Relaxed structures from a DFT study of a single Mo adatom on one layer of pseudomorphic W on Ru(0001)

They can include metastable forms and reference structures, such as a clean host or a free molecule. Learned potentials proposed many of the starting structures, and made any amorphous part.

A clean slab (Ru48W16), relaxed in r2SCAN+rVV10 with the first 32 atoms held:
64
Lattice="10.7864 0 0 5.3932 9.3413 0 0 0 21.9" pbc="T T F"
Ru 0 0 2
Ru 2.697 0 2
Ru 5.393 0 2
Ru 8.09 0 2
Ru 1.348 2.335 2
Ru 4.045 2.335 2
Ru 6.742 2.335 2
Ru 9.438 2.335 2
Ru 2.697 4.671 2
Ru 5.393 4.671 2
Ru 8.09 4.671 2
Ru 10.786 4.671 2
Ru 4.045 7.006 2
Ru 6.742 7.006 2
Ru 9.438 7.006 2
Ru 12.135 7.006 2
Ru 2.697 1.557 4.127
Ru 5.393 1.557 4.127
Ru 8.09 1.557 4.127
Ru 10.786 1.557 4.127
Ru 4.045 3.892 4.127
Ru 6.742 3.892 4.127
Ru 9.438 3.892 4.127
Ru 12.135 3.892 4.127
Ru 5.393 6.228 4.127
Ru 8.09 6.228 4.127
Ru 10.786 6.228 4.127
Ru 13.483 6.228 4.127
Ru 6.742 8.563 4.127
Ru 9.438 8.563 4.127
Ru 12.135 8.563 4.127
Ru 14.831 8.563 4.127
Ru 0 0 6.285
Ru 2.697 0 6.285
Ru 5.393 0 6.285
Ru 8.09 0 6.285
Ru 1.348 2.335 6.285
Ru 4.045 2.335 6.285
Ru 6.742 2.335 6.285
Ru 9.438 2.335 6.285
Ru 2.697 4.671 6.285
Ru 5.393 4.671 6.285
Ru 8.09 4.671 6.285
Ru 10.786 4.671 6.285
Ru 4.045 7.006 6.285
Ru 6.742 7.006 6.285
Ru 9.438 7.006 6.285
Ru 12.135 7.006 6.285
W 2.697 1.557 8.491
W 5.393 1.557 8.491
W 8.09 1.557 8.491
W 10.786 1.557 8.491
W 4.045 3.892 8.491
W 6.742 3.892 8.491
W 9.438 3.892 8.491
W 12.135 3.892 8.491
W 5.393 6.228 8.491
W 8.09 6.228 8.491
W 10.786 6.228 8.491
W 13.483 6.228 8.491
W 6.742 8.563 8.491
W 9.438 8.563 8.491
W 12.135 8.563 8.491
W 14.831 8.563 8.491

A clean slab (Ru48W16), relaxed in PBEsol with the first 32 atoms held:
64
Lattice="10.7644 0 0 5.3822 9.3222 0 0 0 21.8553" pbc="T T F"
Ru 0 0 1.996
Ru 2.691 0 1.996
Ru 5.382 0 1.996
Ru 8.073 0 1.996
Ru 1.345 2.33 1.996
Ru 4.037 2.33 1.996
Ru 6.728 2.33 1.996
Ru 9.419 2.33 1.996
Ru 2.691 4.661 1.996
Ru 5.382 4.661 1.996
Ru 8.073 4.661 1.996
Ru 10.764 4.661 1.996
Ru 4.037 6.992 1.996
Ru 6.728 6.992 1.996
Ru 9.419 6.992 1.996
Ru 12.11 6.992 1.996
Ru 2.691 1.554 4.118
Ru 5.382 1.554 4.118
Ru 8.073 1.554 4.118
Ru 10.764 1.554 4.118
Ru 4.037 3.884 4.118
Ru 6.728 3.884 4.118
Ru 9.419 3.884 4.118
Ru 12.11 3.884 4.118
Ru 5.382 6.215 4.118
Ru 8.073 6.215 4.118
Ru 10.764 6.215 4.118
Ru 13.456 6.215 4.118
Ru 6.728 8.545 4.118
Ru 9.419 8.545 4.118
Ru 12.11 8.545 4.118
Ru 14.801 8.545 4.118
Ru 0 0 6.268
Ru 2.691 0 6.268
Ru 5.382 0 6.268
Ru 8.073 0 6.268
Ru 1.345 2.33 6.268
Ru 4.037 2.33 6.268
Ru 6.728 2.33 6.268
Ru 9.419 2.33 6.268
Ru 2.691 4.661 6.268
Ru 5.382 4.661 6.268
Ru 8.073 4.661 6.268
Ru 10.764 4.661 6.268
Ru 4.037 6.992 6.268
Ru 6.728 6.992 6.268
Ru 9.419 6.992 6.268
Ru 12.11 6.992 6.268
W 2.691 1.554 8.473
W 5.382 1.554 8.473
W 8.073 1.554 8.473
W 10.764 1.554 8.473
W 4.037 3.884 8.473
W 6.728 3.884 8.473
W 9.419 3.884 8.473
W 12.11 3.884 8.473
W 5.382 6.215 8.473
W 8.073 6.215 8.473
W 10.764 6.215 8.473
W 13.456 6.215 8.473
W 6.728 8.545 8.473
W 9.419 8.545 8.473
W 12.11 8.545 8.473
W 14.801 8.545 8.473

A clean slab (Ru48W16), relaxed in RPBE with the first 32 atoms held:
64
Lattice="10.9376 0 0 5.4688 9.4723 0 0 0 22.207" pbc="T T F"
Ru 0 0 2.028
Ru 2.734 0 2.028
Ru 5.469 0 2.028
Ru 8.203 0 2.028
Ru 1.367 2.368 2.028
Ru 4.102 2.368 2.028
Ru 6.836 2.368 2.028
Ru 9.57 2.368 2.028
Ru 2.734 4.736 2.028
Ru 5.469 4.736 2.028
Ru 8.203 4.736 2.028
Ru 10.938 4.736 2.028
Ru 4.102 7.104 2.028
Ru 6.836 7.104 2.028
Ru 9.57 7.104 2.028
Ru 12.305 7.104 2.028
Ru 2.734 1.579 4.184
Ru 5.469 1.579 4.184
Ru 8.203 1.579 4.184
Ru 10.938 1.579 4.184
Ru 4.102 3.947 4.184
Ru 6.836 3.947 4.184
Ru 9.57 3.947 4.184
Ru 12.305 3.947 4.184
Ru 5.469 6.315 4.184
Ru 8.203 6.315 4.184
Ru 10.938 6.315 4.184
Ru 13.672 6.315 4.184
Ru 6.836 8.683 4.184
Ru 9.57 8.683 4.184
Ru 12.305 8.683 4.184
Ru 15.039 8.683 4.184
Ru 0 0 6.378
Ru 2.734 0 6.378
Ru 5.469 0 6.378
Ru 8.203 0 6.378
Ru 1.367 2.368 6.378
Ru 4.102 2.368 6.378
Ru 6.836 2.368 6.378
Ru 9.57 2.368 6.378
Ru 2.734 4.736 6.378
Ru 5.469 4.736 6.378
Ru 8.203 4.736 6.378
Ru 10.938 4.736 6.378
Ru 4.102 7.104 6.378
Ru 6.836 7.104 6.378
Ru 9.57 7.104 6.378
Ru 12.305 7.104 6.378
W 2.734 1.579 8.599
W 5.469 1.579 8.599
W 8.203 1.579 8.599
W 10.938 1.579 8.599
W 4.102 3.947 8.599
W 6.836 3.947 8.599
W 9.57 3.947 8.599
W 12.305 3.947 8.599
W 5.469 6.315 8.599
W 8.203 6.315 8.599
W 10.938 6.315 8.599
W 13.672 6.315 8.599
W 6.836 8.683 8.599
W 9.57 8.683 8.599
W 12.305 8.683 8.599
W 15.039 8.683 8.599
